Relaxed surfaces of Cs2ISb3Al4Te2 (P-4m2)

Miller indices refer to the conventional cell with roughly a = 4.4 Å, c = 21.7 Å. A slab's termination, or an adsorbate's site, needn't be the most stable one. Unless it was free, the lattice is the bulk crystal's, which may come from another functional.

A (001) slab (8 Al, 4 Cs, 2 I, 6 Sb and 4 Te atoms), relaxed in r2SCAN+rVV10 with the first 16 atoms held:
24
Lattice="6.1517 0 0 0 6.1517 0 0 0 38.0846" pbc="T T F"
Cs 3.076 0 12.842
Cs 0 3.076 12.842
Te 0 0 15.207
Te 3.076 3.076 15.207
Al 1.538 1.538 16.756
Al 4.614 4.614 16.756
Sb 3.076 0 18.286
Sb 0 3.076 18.286
Al 4.614 1.538 19.827
Al 1.538 4.614 19.827
Sb 0 0 21.368
Sb 3.076 3.076 21.368
Al 1.538 1.538 22.91
Al 4.614 4.614 22.91
Sb 3.076 0 24.45
Sb 0 3.076 24.45
Cs 3.076 0 8.586
I 0 0 10.507
I 3.076 3.076 10.507
Al 4.6 1.524 25.982
Al 1.551 4.627 25.982
Te 0 0 27.526
Te 3.076 3.076 27.526
Cs 0 3.076 29.48

A (215) slab (24 Al, 12 Cs, 6 I, 18 Sb and 12 Te atoms), relaxed in r2SCAN+rVV10 with the first 28 atoms held:
72
Lattice="9.7267 0 0 0 23.7844 0 0 0 26.9172" pbc="T T F"
Cs 6.809 15.338 11.547
I 0 17.859 11.483
Te 3.891 12.783 11.626
Al 2.918 7.771 11.74
Sb 0.973 9.574 11.998
Al 0 4.56 12.114
Sb 7.781 6.364 12.371
Al 6.809 1.36 12.482
Sb 4.863 3.154 12.744
Al 1.945 11.767 13.147
Te 1.945 23.73 13.115
Cs 8.754 21.175 13.195
Cs 2.918 16.134 13.322
I 5.836 18.654 13.258
Te 0 13.578 13.402
Al 8.754 8.567 13.516
Sb 6.809 10.37 13.773
Al 5.836 5.355 13.889
Sb 3.891 7.16 14.146
Al 2.918 2.155 14.257
Sb 0.973 3.95 14.519
Te 7.781 0.742 14.891
Al 7.781 12.562 14.923
I 1.945 19.45 15.034
Cs 4.863 21.97 14.97
Cs 8.754 16.93 15.097
Te 5.836 14.374 15.177
Al 4.863 9.362 15.291
Sb 8.445 8.132 8.142
Sb 5.503 4.945 8.556
Sb 2.962 1.485 9.021
Al 9.601 5.997 9.07
Al 7.844 4.142 9.215
Cs 7.035 19.699 9.425
Cs 1.204 14.487 9.541
I 4.127 16.982 9.544
Te 0.128 22.095 9.691
Al 6.595 7.055 9.908
Te 7.589 11.991 9.879
Sb 4.607 8.828 9.993
Al 9.014 9.855 9.957
Al 3.848 3.71 10.235
Al 0.853 0.605 10.37
Sb 1.948 5.577 10.626
Sb 8.691 2.37 10.972
Cs 2.938 20.181 11.2
Al 3.804 0.61 11.284
Al 5.671 10.802 11.335
Te 5.915 22.922 11.392
Sb 2.834 11.049 15.583
Al 2.066 6.099 15.753
Sb 9.681 7.857 15.98
Al 8.93 2.754 16.157
Sb 6.956 4.594 16.207
Al 3.724 13.397 16.206
Al 0.493 10.344 16.584
Te 3.763 1.751 16.727
Al 7.271 7.094 16.837
Cs 1.034 22.943 16.938
I 7.874 20.478 16.997
Al 4.549 4.181 17.102
Cs 5.142 17.934 17.187
Te 2.244 15.126 17.338
Sb 8.372 11.897 17.494
Sb 5.259 8.406 17.846
Al 9.546 14.201 17.889
Sb 3.312 6.222 18.165
Te 9.493 2.318 18.539
Cs 6.546 0.015 18.704
I 3.831 21.146 18.745
Te 8.181 16.029 18.801
Cs 0.949 18.807 18.859

A (116) slab (20 Al, 10 Cs, 5 I, 15 Sb and 10 Te atoms), relaxed in r2SCAN+rVV10 with the first 22 atoms held:
60
Lattice="6.1517 0 0 0 28.49 0 0 0 28.7665" pbc="T T F"
Al 1.538 16.357 12.213
Sb 3.076 14.187 12.387
Al 1.538 12.025 12.567
Te 3.076 9.849 12.735
Cs 0 0.518 12.877
Cs 3.076 6.055 13.547
Te 0 25.214 13.688
Al 4.614 23.038 13.856
Sb 0 20.876 14.036
Al 4.614 18.706 14.21
I 3.076 2.29 14.383
Sb 0 16.535 14.383
Al 4.614 14.365 14.556
Sb 0 12.195 14.73
Al 4.614 10.033 14.91
Te 0 7.856 15.078
Cs 3.076 27.016 15.22
Cs 0 4.062 15.89
Te 3.076 23.222 16.031
Al 1.538 21.045 16.199
Sb 3.076 18.883 16.38
Al 1.538 16.713 16.553
Cs 5.99 4.345 8.14
Te 5.76 0.669 8.989
Sb 0.124 24.782 9.067
I 2.951 6.172 9.299
Sb 0.196 20.496 9.429
Al 4.893 26.922 9.706
Sb 0.278 16.235 9.815
Al 5.022 22.691 10.027
Te 0.223 11.969 10.308
Al 5.091 18.418 10.414
Cs 2.823 2.403 10.545
Al 5.162 14.183 10.785
Cs 6.109 8.218 10.969
Al 1.399 24.961 11.428
Te 2.907 27.144 11.36
Sb 3.019 22.85 11.712
Al 1.467 20.687 11.788
I 6.054 4.377 11.963
Sb 3.045 18.543 12.06
Sb 3.045 14.528 16.707
I 6.054 0.204 16.803
Al 1.467 12.384 16.978
Sb 3.019 10.22 17.055
Al 1.399 8.11 17.339
Te 2.907 5.926 17.406
Cs 6.109 24.852 17.797
Al 5.162 18.888 17.981
Cs 2.823 2.177 18.221
Al 5.091 14.653 18.353
Te 0.223 21.102 18.458
Al 5.022 10.38 18.74
Sb 0.278 16.835 18.951
Al 4.893 6.149 19.061
Sb 0.196 12.574 19.337
I 2.951 26.899 19.467
Sb 0.124 8.289 19.699
Te 5.76 3.911 19.777
Cs 5.99 0.236 20.627

A (110) slab (16 Al, 8 Cs, 4 I, 12 Sb and 8 Te atoms), relaxed in r2SCAN+rVV10 with the first 20 atoms held:
48
Lattice="6.1517 0 0 0 21.7046 0 0 0 28.6834" pbc="T T F"
Sb 0 0 12.804
Sb 3.076 3.082 12.804
Te 0 6.162 12.804
Cs 3.076 8.526 12.804
I 0 10.852 12.804
Cs 3.076 13.178 12.804
Te 0 15.543 12.804
Sb 3.076 18.623 12.804
Al 1.538 1.542 14.342
Al 4.614 4.613 14.342
Al 1.538 17.092 14.342
Al 4.614 20.163 14.342
Sb 3.076 0 15.88
Sb 0 3.082 15.88
Te 3.076 6.162 15.88
Cs 0 8.526 15.88
I 3.076 10.852 15.88
Cs 0 13.178 15.88
Te 3.076 15.543 15.88
Sb 0 18.623 15.88
Cs 0.202 13.548 9.335
Cs 6.058 8.747 9.47
I 3.037 10.86 9.531
Sb 2.857 0.192 9.587
Sb 6.025 3.096 9.576
Sb 0.337 18.368 9.598
Te 3.278 15.609 9.741
Al 4.633 20.076 9.731
Te 2.789 6.198 9.787
Al 4.586 4.771 10.954
Al 4.593 1.482 11.201
Al 1.424 4.44 11.206
Al 4.682 17.095 11.201
Al 1.536 20.162 11.219
Al 4.612 1.543 17.464
Al 1.606 4.609 17.483
Al 4.499 17.265 17.478
Al 1.517 20.222 17.483
Al 1.51 16.933 17.73
Te 0.202 6.096 18.942
Te 5.865 15.507 18.896
Al 1.558 1.629 18.952
Sb 3.413 3.337 19.085
Sb 2.949 18.608 19.108
Sb 5.933 21.513 19.096
I 6.113 10.844 19.153
Cs 2.982 12.957 19.214
Cs 3.278 8.157 19.348

A (214) slab (24 Al, 12 Cs, 6 I, 18 Sb and 12 Te atoms), relaxed in r2SCAN+rVV10 with the first 24 atoms held:
72
Lattice="9.7267 0 0 3.8907 23.0573 0 0 0 26.4253" pbc="T T F"
Al 3.891 8.609 11.852
Al 0.973 5.39 11.973
Al 7.781 2.16 12.098
Te 1.945 10.396 12.245
Al 8.754 21.998 12.219
Sb 8.754 7.168 12.369
Cs 4.863 12.95 12.363
Sb 5.836 3.939 12.493
I 7.781 15.468 12.493
Sb 2.918 0.71 12.618
Cs 10.699 17.985 12.624
Te 3.891 20.54 12.742
Al 9.727 9.266 13.684
Al 6.809 6.047 13.804
Al 3.891 2.816 13.929
Te 7.781 11.052 14.076
Al 4.863 22.654 14.05
Sb 4.863 7.825 14.2
Cs 10.699 13.606 14.194
Sb 1.945 4.596 14.325
I 3.891 16.124 14.325
Sb 8.754 1.366 14.449
Cs 6.809 18.642 14.455
Te 9.727 21.196 14.573
Sb 6.504 5.925 8.407
Te 9.43 9.129 8.446
Cs 3.044 11.499 8.392
Sb 3.525 2.867 8.463
I 6.03 14.058 8.572
Cs 8.917 16.666 8.784
Sb 4.973 22.377 8.795
Al 10.565 6.919 9.04
Al 8.834 5.051 9.053
Te 11.792 19.115 9.14
Al 5.256 1.373 9.424
Al 7.569 7.874 9.958
Al 12.64 21.267 10.031
Al 4.872 4.666 10.077
Al 1.918 1.452 10.181
Te 5.698 9.726 10.323
I 11.585 14.548 10.415
Sb 2.951 6.504 10.528
Cs 8.611 12.176 10.522
Cs 4.791 16.988 10.589
Sb 9.729 3.223 10.697
Sb 10.768 23.054 10.83
Te 7.902 19.877 10.915
Al 5.799 21.344 11.027
Al 5.957 9.769 15.626
Al 3.058 6.605 15.733
Al 9.935 3.306 15.903
Al 6.897 0.128 16.002
Sb 10.736 8.376 16.039
Sb 7.921 5.071 16.054
Te 4.134 11.689 16.092
Sb 4.929 1.984 16.251
I 9.813 16.982 16.34
Cs 7.082 14.344 16.387
Te 5.784 22.041 16.396
Cs 12.711 19.448 16.544
Al 1.84 10.754 16.875
Al 5.548 4.45 16.993
Al 8.379 7.487 16.95
Al 2.488 1.446 17.136
Te 10 12.323 17.911
Sb 4.284 6.428 18.132
Sb 6.331 8.624 18.058
Cs 2.885 15.015 18.07
I 5.742 17.455 18.134
Sb 1.26 3.323 18.287
Te 11.356 22.43 18.298
Cs 8.432 20.103 18.409

A (215) slab (24 Al, 12 Cs, 6 I, 18 Sb and 12 Te atoms), relaxed in r2SCAN+rVV10 with the first 28 atoms held:
72
Lattice="9.7267 0 0 0 23.7844 0 0 0 26.6595" pbc="T T F"
Sb 4.863 22.961 11.369
Te 1.945 19.753 11.74
Al 1.945 7.789 11.772
Cs 8.754 17.197 11.82
Cs 2.918 12.156 11.947
I 5.836 14.677 11.883
Te 0 9.601 12.027
Al 8.754 4.589 12.141
Sb 6.809 6.392 12.398
Al 5.836 1.378 12.514
Sb 3.891 3.182 12.771
Al 2.918 21.962 12.882
Sb 0.973 23.756 13.144
Al 7.781 8.585 13.548
Te 7.781 20.548 13.516
Cs 4.863 17.992 13.595
Cs 8.754 12.952 13.722
I 1.945 15.472 13.659
Te 5.836 10.396 13.802
Al 4.863 5.384 13.916
Sb 2.918 7.188 14.174
Al 1.945 2.173 14.289
Sb 0 3.978 14.546
Al 8.754 22.757 14.657
Sb 6.809 0.768 14.919
Al 3.891 9.38 15.323
Te 3.891 21.344 15.291
Cs 0.973 18.788 15.37
Cs 1.174 10.596 8.071
I 4.104 13.08 8.128
Cs 7.057 15.962 8.146
Te 0.345 18.249 8.203
Te 7.494 8.057 8.357
Sb 4.565 4.842 8.572
Sb 1.527 1.863 8.802
Al 8.591 5.897 9.139
Al 6.874 4.012 9.332
Sb 8.614 22.318 9.278
Al 0.435 20.239 9.648
Al 3.238 0.502 9.95
Al 5.615 6.927 9.931
I 9.673 13.69 9.934
Cs 2.999 16.316 9.877
Cs 6.69 11.339 10.116
Te 5.877 18.962 10.128
Te 3.754 8.8 10.172
Al 2.895 3.72 10.299
Sb 1.001 5.599 10.626
Al 0.029 0.465 10.657
Al 7.006 21.031 10.976
Sb 7.829 2.302 11.072
Te 2.087 11.278 15.737
I 7.849 16.447 15.707
Al 1.087 6.121 15.779
Cs 5.076 13.916 15.76
Al 4.513 23.757 15.804
Sb 8.769 7.909 15.978
Al 7.969 2.847 16.239
Sb 5.973 4.627 16.253
Al 9.543 10.358 16.63
Sb 2.772 1.639 16.85
Al 6.393 7.13 16.919
Te 9.589 22.22 17.092
Al 3.609 4.152 17.255
Cs 6.584 19.651 17.327
I 3.739 17.2 17.407
Cs 0.955 14.647 17.497
Te 7.995 12.001 17.565
Al 0.284 0.921 17.69
Sb 4.336 8.399 17.861
Sb 2.345 6.225 18.19
Sb 8.777 2.84 18.716

A (115) slab (20 Al, 10 Cs, 5 I, 15 Sb and 10 Te atoms), relaxed in r2SCAN+rVV10 with the first 26 atoms held:
60
Lattice="6.1517 0 0 3.0758 26.6009 0 0 0 30.4754" pbc="T T F"
Al 4.614 19.119 12.52
Sb 6.152 16.973 12.885
Te 6.152 1.471 13.209
Al 4.614 14.835 13.255
I 3.076 7.076 13.412
Te 6.152 12.682 13.614
Al 7.69 25.919 13.569
Sb 3.076 23.781 13.938
Al 7.69 21.635 14.303
Cs 3.076 3.4 14.577
Sb 3.076 19.488 14.666
Cs 6.152 8.974 14.756
Al 7.69 17.341 15.03
Sb 3.076 15.195 15.394
Te 6.152 26.294 15.719
Al 1.538 13.057 15.764
I 6.152 5.298 15.921
Te 3.076 10.904 16.123
Al 4.614 24.14 16.078
Sb 6.152 22.002 16.448
Al 4.614 19.856 16.812
Cs 6.152 1.622 17.086
Sb 6.152 17.709 17.176
Cs 3.076 7.196 17.266
Al 4.614 15.563 17.54
Sb 6.152 13.417 17.904
Te 5.689 4.876 8.146
Sb 0.085 0.602 8.653
Cs 2.669 6.872 8.992
Al 4.834 2.786 9.12
Sb 3.267 22.98 9.404
Al 8.1 25.225 9.816
Sb 3.353 18.773 10.154
Al 8.177 21 10.565
I 6.051 8.985 10.719
Te 2.849 3.202 10.751
Al 1.379 1.036 10.955
Te 3.299 14.565 11.017
Al 2.096 16.806 11.297
Sb 6.083 25.555 11.469
Al 4.558 23.397 11.711
Cs 6.063 5.389 11.963
Cs 3.011 10.831 11.955
Sb 6.121 21.281 12.188
Al 8.231 22.081 18.046
Al 4.486 11.357 18.339
Te 3.232 24.405 18.327
I 2.992 3.384 18.562
Te 5.991 9.187 18.635
Al 8.206 17.927 18.795
Sb 3.378 20.175 19.215
Al 2 13.732 19.562
Cs 5.909 5.537 19.731
Cs 6.25 26.319 19.759
Sb 3.357 15.961 19.909
Al 1.828 9.552 20.254
Sb 3.237 11.727 20.699
Te 2.683 7.378 21.178
I 6.085 1.778 21.362
Cs 2.953 3.817 22.315

A (115) slab (28 Al, 14 Cs, 7 I, 21 Sb and 14 Te atoms), relaxed in r2SCAN+rVV10 with the first 26 atoms held:
84
Lattice="6.1517 0 0 3.0758 26.6009 0 0 0 35.4947" pbc="T T F"
Al 7.69 17.341 15.03
Sb 3.076 15.195 15.394
Te 6.152 26.294 15.719
Al 1.538 13.057 15.764
I 6.152 5.298 15.921
Te 3.076 10.904 16.123
Al 4.614 24.14 16.078
Sb 6.152 22.002 16.448
Al 4.614 19.856 16.812
Cs 6.152 1.622 17.086
Sb 6.152 17.709 17.176
Cs 3.076 7.196 17.266
Al 4.614 15.563 17.54
Sb 6.152 13.417 17.904
Te 3.076 24.515 18.229
Al 4.614 11.279 18.274
I 3.076 3.52 18.431
Te 6.152 9.125 18.633
Al 7.69 22.362 18.588
Sb 3.076 20.224 18.958
Al 7.69 18.078 19.322
Cs 6.152 26.445 19.596
Sb 3.076 15.931 19.686
Cs 6.152 5.418 19.776
Al 7.69 13.784 20.049
Sb 3.076 11.638 20.414
Te 5.614 4.831 8.119
Sb 6.168 0.558 8.64
Cs 2.586 6.815 8.904
Al 4.757 2.736 9.092
Sb 3.235 22.943 9.391
Al 8.044 25.178 9.812
Sb 3.31 18.73 10.101
Al 8.141 20.968 10.55
I 6.026 8.977 10.612
Te 2.756 3.166 10.701
Al 1.301 0.988 10.949
Te 3.378 14.541 11.057
Al 2.127 16.762 11.327
Sb 6.025 25.518 11.46
Al 4.526 23.345 11.704
Cs 3.011 10.825 11.825
Cs 5.965 5.369 11.922
Sb 6.113 21.244 12.205
Al 4.599 19.068 12.434
Sb 6.172 16.949 12.906
Te 6.052 1.425 13.196
I 2.965 7.153 13.321
Al 4.715 14.75 13.302
Te 6.255 12.657 13.6
Al 7.63 25.892 13.559
Sb 3.069 23.765 13.93
Al 7.708 21.618 14.321
Cs 3.017 3.433 14.473
Cs 6.085 8.982 14.561
Sb 3.105 19.464 14.651
Al 1.483 9.52 20.765
Te 6.23 22.752 20.809
I 6.084 1.676 21.011
Al 4.694 20.641 21.032
Te 3.007 7.38 21.179
Sb 6.145 18.442 21.469
Al 4.566 16.304 21.89
Cs 2.944 3.553 22.239
Sb 6.103 14.146 22.184
Cs 3.074 24.624 22.181
Al 4.513 12.033 22.643
Sb 6.057 9.881 22.904
Al 8.238 18.544 23.048
Te 3.284 20.847 23.303
Al 4.427 7.811 23.388
Te 5.902 5.616 23.637
I 6.045 26.389 23.605
Al 1.973 14.388 23.837
Sb 3.323 16.626 24.274
Al 1.906 10.178 24.572
Cs 5.829 1.98 24.809
Cs 6.288 22.697 24.839
Sb 3.245 12.414 24.989
Al 1.755 5.988 25.243
Sb 3.14 8.172 25.723
Te 2.623 3.815 26.163
I 2.976 24.83 26.428
Cs 2.913 0.258 27.365

A (001) slab (8 Al, 4 Cs, 2 I, 6 Sb and 4 Te atoms), relaxed in r2SCAN+rVV10:
24
Lattice="6.1517 0 0 0 6.1517 0 0 0 38.0846" pbc="T T F"
I 0 0 8.45
Cs 3.076 0 10.502
Cs 0 3.076 10.502
Te 0 0 12.897
Te 3.076 3.076 12.865
Al 1.533 1.533 14.429
Al 4.619 4.619 14.429
Sb 3.076 0 15.96
Sb 0 3.076 15.96
Al 4.617 1.534 17.501
Al 1.534 4.617 17.501
Sb 0 0 19.048
Sb 3.076 3.076 19.036
Al 1.541 1.541 20.584
Al 4.61 4.61 20.584
Sb 3.076 0 22.124
Sb 0 3.076 22.124
Al 4.609 1.543 23.656
Al 1.543 4.609 23.656
Te 0 0 25.219
Te 3.076 3.076 25.188
Cs 3.076 0 27.583
Cs 0 3.076 27.583
I 3.076 3.076 29.634

A (101) slab (12 Al, 6 Cs, 3 I, 9 Sb and 6 Te atoms), relaxed in r2SCAN+rVV10 with the first 16 atoms held:
36
Lattice="4.3499 0 0 0 22.1362 0 0 0 29.1599" pbc="T T F"
Sb 2.175 1.74 12.139
Al 0 3.24 12.44
Te 0 14.385 12.455
Al 2.175 15.904 12.759
Cs 2.175 7.078 13.209
Sb 0 20.427 13.666
Al 2.175 21.938 13.969
Cs 2.175 11.639 14.123
Te 0 4.332 14.877
Sb 2.175 16.977 15.193
Al 0 18.488 15.496
I 0 8.931 15.798
Sb 2.175 0.885 16.404
Al 0 2.386 16.705
Te 0 13.53 16.72
Al 2.175 15.049 17.025
Te 0 15.805 7.595
Al 2.175 16.781 8.693
Cs 2.175 7.348 9.043
Sb 0 21.124 9.06
Cs 2.175 12.88 9.676
Al 2.175 0.093 10.118
Te 0 5.102 10.697
I 0 9.996 10.818
Sb 2.175 17.928 11.011
Al 0 19.502 11.175
Cs 2.175 6.368 17.828
Sb 0 19.605 17.904
Al 2.175 21.12 18.294
Cs 2.175 10.805 18.828
Te 0 3.481 19.068
Al 0 17.267 19.111
Sb 2.175 15.859 19.583
Al 0 1.17 20.168
I 0 8.24 20.158
Sb 2.175 21.932 20.829

A (201) slab (40 Al, 20 Cs, 10 I, 30 Sb and 20 Te atoms), relaxed in r2SCAN+rVV10 with the first 44 atoms held:
120
Lattice="8.6998 0 0 0 43.6266 0 0 0 27.2006" pbc="T T F"
Sb 0 21.163 11.668
Sb 4.35 21.163 11.668
Al 2.175 22.697 11.822
Al 6.525 22.697 11.822
Sb 2.175 2.416 11.975
Sb 6.525 2.416 11.975
Al 0 3.939 12.128
Al 4.35 3.939 12.128
Te 0 27.294 12.282
Te 4.35 27.294 12.282
Cs 2.175 7.833 12.518
Cs 6.525 7.833 12.518
I 0 31.961 12.75
I 4.35 31.961 12.75
Cs 2.175 12.462 12.982
Cs 6.525 12.462 12.982
Te 0 36.628 13.218
Te 4.35 36.628 13.218
Al 2.175 38.17 13.372
Al 6.525 38.17 13.372
Sb 2.175 17.879 13.525
Sb 6.525 17.879 13.525
Al 0 19.412 13.678
Al 4.35 19.412 13.678
Sb 0 42.759 13.832
Sb 4.35 42.759 13.832
Al 2.175 0.666 13.986
Al 6.525 0.666 13.986
Sb 2.175 24.012 14.139
Sb 6.525 24.012 14.139
Al 0 25.535 14.292
Al 4.35 25.535 14.292
Te 0 5.263 14.447
Te 4.35 5.263 14.447
Cs 2.175 29.43 14.682
Cs 6.525 29.43 14.682
I 0 9.931 14.914
I 4.35 9.931 14.914
Cs 2.175 34.058 15.146
Cs 6.525 34.058 15.146
Te 0 14.598 15.382
Te 4.35 14.598 15.382
Al 2.175 16.139 15.536
Al 6.525 16.139 15.536
I 0 32.2 8.302
I 4.35 32.2 8.302
Te 0 37.465 8.307
Te 4.35 37.465 8.307
Cs 2.175 7.717 8.375
Cs 6.525 13.21 8.616
Cs 2.175 13.337 8.59
Sb 2.175 18.133 8.88
Sb 6.525 18.141 8.877
Sb 0 42.999 9.198
Sb 4.35 42.999 9.198
Al 2.175 38.487 9.333
Al 6.525 38.483 9.336
Sb 2.175 24.22 9.606
Sb 6.525 24.219 9.605
Al 0.001 19.292 9.827
Al 4.349 19.292 9.827
Al 2.175 0.57 10.137
Al 6.525 0.573 10.136
I 0.044 10.666 10.203
I 4.306 10.666 10.203
Cs 2.175 29.936 10.178
Cs 6.525 29.933 10.171
Te 4.424 5.651 10.261
Te 8.625 5.651 10.261
Cs 2.175 34.326 10.364
Cs 6.525 34.323 10.367
Al -0.001 25.289 10.65
Al 4.35 25.289 10.65
Te 4.355 15.089 11.05
Te 8.695 15.089 11.05
Al 2.175 16.691 11.131
Al 6.525 16.698 11.127
Sb 2.175 40 11.439
Sb 6.525 40 11.439
Al 0 41.571 11.444
Al 4.35 41.571 11.444
Sb 2.175 39.588 15.632
Sb 6.525 39.589 15.631
Al 0 41.132 15.947
Al 4.35 41.132 15.947
Sb 4.352 20.774 15.976
Sb 8.698 20.774 15.976
Al 2.175 22.321 16.235
Al 6.525 22.328 16.239
Sb 2.175 2.047 16.265
Sb 6.525 2.047 16.264
Al 0 3.606 16.52
Al 4.349 3.606 16.52
Te 0.03 26.877 16.547
Te 4.32 26.877 16.547
Cs 2.175 7.091 16.877
Cs 6.525 7.093 16.869
I 0.009 31.529 17.029
I 4.341 31.529 17.029
Cs 2.175 12.169 17.19
Cs 6.525 12.172 17.194
Al 4.351 18.519 17.331
Al 8.699 18.519 17.331
Al 2.175 37.677 17.384
Al 6.525 37.675 17.379
Al 2.175 43.503 17.716
Al 6.525 43.504 17.715
Al 0.007 24.629 17.815
Al 4.343 24.629 17.815
Sb 2.175 17.179 18.002
Sb 6.525 17.177 18.003
Te -0.001 36.442 18.142
Te 4.35 36.442 18.142
Sb 0 42.136 18.405
Sb 4.35 42.136 18.405
Sb 2.175 23.388 18.68
Sb 6.525 23.409 18.684
Te 4.352 4.755 18.767
Te 8.697 4.755 18.767
Cs 6.525 29.277 18.891

A (116) slab (20 Al, 10 Cs, 5 I, 15 Sb and 10 Te atoms), relaxed in r2SCAN+rVV10 with the first 20 atoms held:
60
Lattice="6.1517 0 0 0 28.49 0 0 0 27.4263" pbc="T T F"
Sb 0 12.195 11.717
Al 4.614 10.033 11.897
Te 0 7.856 12.065
Cs 3.076 27.016 12.206
Cs 0 4.062 12.877
Te 3.076 23.222 13.018
Al 1.538 21.045 13.186
Sb 3.076 18.883 13.366
Al 1.538 16.713 13.54
I 0 0.298 13.713
Sb 3.076 14.543 13.713
Al 1.538 12.372 13.886
Sb 3.076 10.203 14.06
Al 1.538 8.04 14.24
Te 3.076 5.864 14.408
Cs 0 25.023 14.55
Cs 3.076 2.07 15.22
Te 0 21.229 15.361
Al 4.614 19.053 15.529
Sb 0 16.891 15.709
Cs 0.174 8.389 8.153
Te 2.672 27.107 8.34
Sb 3.182 22.772 8.381
I 6.13 4.827 8.714
Sb 3.271 18.514 8.769
Al 1.792 24.925 9.033
Sb 3.336 14.272 9.09
Cs 5.871 0.748 9.347
Al 1.946 20.727 9.372
Te 3.249 9.992 9.632
Al 2.011 16.466 9.746
Al 2.077 12.269 10.118
Cs 3.078 5.919 10.515
Al 4.458 22.991 10.732
Te 5.956 25.138 10.687
Al 4.559 18.702 11.114
Sb 6.087 20.864 11.058
I 3.003 2.358 11.336
Sb 6.114 16.539 11.395
Al 4.591 14.363 11.482
Al 4.591 14.722 15.945
Sb 6.114 12.546 16.031
I 3.003 26.728 16.091
Al 4.559 10.384 16.312
Sb 6.087 8.222 16.368
Te 5.956 3.948 16.739
Al 4.458 6.094 16.694
Cs 3.078 23.166 16.912
Al 2.077 16.816 17.308
Al 2.011 12.62 17.68
Te 3.249 19.094 17.794
Al 1.946 8.358 18.054
Cs 5.871 28.338 18.079
Sb 3.336 14.814 18.337
Al 1.792 4.161 18.393
Sb 3.271 10.571 18.657
I 6.13 24.259 18.712
Sb 3.182 6.314 19.045
Te 2.672 1.978 19.086
Cs 0.174 20.696 19.274

A (313) slab (32 Al, 16 Cs, 8 I, 24 Sb and 16 Te atoms), relaxed in r2SCAN+rVV10 with the first 36 atoms held:
96
Lattice="13.7556 0 0 1.3756 22.0934 0 0 0 27.0029" pbc="T T F"
Te 11.004 7.081 11.481
Cs 13.756 14.231 11.522
Al 6.19 2.414 11.668
Sb 9.629 19.837 11.856
I 6.878 11.946 11.956
Sb 4.127 4.055 12.056
Al 14.443 21.478 12.244
Al 8.941 5.688 12.446
Cs 13.756 9.661 12.391
Te 2.751 16.811 12.431
Sb 11.004 1.028 12.632
Te 6.878 7.338 12.832
Al 7.566 18.461 12.818
Cs 9.629 14.488 12.873
Al 2.063 2.671 13.02
Sb 5.502 20.094 13.207
I 2.751 12.203 13.307
Sb 13.756 4.312 13.408
Al 10.317 21.735 13.595
Cs 9.629 9.918 13.742
Al 4.814 5.944 13.797
Te 12.38 17.068 13.783
Sb 6.878 1.285 13.983
Te 2.751 7.595 14.184
Cs 5.502 14.745 14.224
Al 3.439 18.718 14.169
Al 11.692 2.928 14.371
Sb 1.376 20.35 14.559
I 12.38 12.46 14.659
Sb 9.629 4.569 14.759
Al 6.19 21.992 14.947
Al 0.688 6.201 15.149
Cs 5.502 10.175 15.093
Te 8.253 17.325 15.134
Sb 2.751 1.542 15.334
Al 13.068 18.975 15.52
Cs 12.423 8.588 8.063
Sb 9.378 0.493 8.293
Al 7.91 5.451 8.424
Te 5.256 6.37 8.441
Cs 8.642 14.15 8.658
Te 2.59 16.069 8.756
Sb 12.133 3.758 9.052
I 1.313 11.033 9.054
Sb 4.204 19.508 9.072
Al 13.033 21.713 9.16
Al 13.324 1.53 9.592
Sb 5.369 0.772 9.744
Cs 8.094 8.97 9.687
Te 11.185 16.245 9.836
Te 1.207 6.654 9.942
Al 8.996 21.58 9.939
Al 3.471 5.483 9.985
Cs 4.093 13.172 9.989
Al 2.072 18.305 10.029
Al 10.23 2.225 10.22
I 10.838 11.45 10.22
Al 4.522 17.224 10.324
Sb 13.603 19.568 10.552
Sb 8.169 3.863 10.693
Al 4.941 21.271 10.858
Cs 3.965 9.235 10.989
Al 12.941 5.257 11.053
Te 6.919 16.496 11.102
Sb 1.425 0.778 11.306
Al 11.613 18.097 11.454
Al 7.672 3.122 15.802
Te 12.393 7.813 15.762
Cs 1.334 14.916 15.939
Sb 10.894 20.606 15.989
Sb 5.545 4.779 16.126
I 8.378 12.982 16.25
Al 8.415 19.65 16.239
Al 2.136 22.09 16.334
Te 4.148 17.432 16.37
Sb 12.482 1.647 16.617
Al 10.37 6.268 16.627
Al 3.118 3.809 16.652
Te 8.47 8.051 17.044
Cs 11.193 15.466 17.029
Al 10.05 0.85 17.149
Cs 1.543 10.32 17.083
Al 6.131 7.022 17.449
I 4.148 12.999 17.354
Al 4.432 19.735 17.428
Sb 6.691 21.139 17.51
Sb 1.312 5.384 17.68
Al 12.821 3.962 17.773
Te 14.07 18.452 17.916
Cs 10.888 10.739 18.043
Sb 8.589 2.639 18.337
Te 4.499 8.442 18.526
Cs 6.515 15.399 18.489
Sb 2.178 20.547 18.572
Sb 10.559 4.735 18.85
I 13.413 13.226 18.926
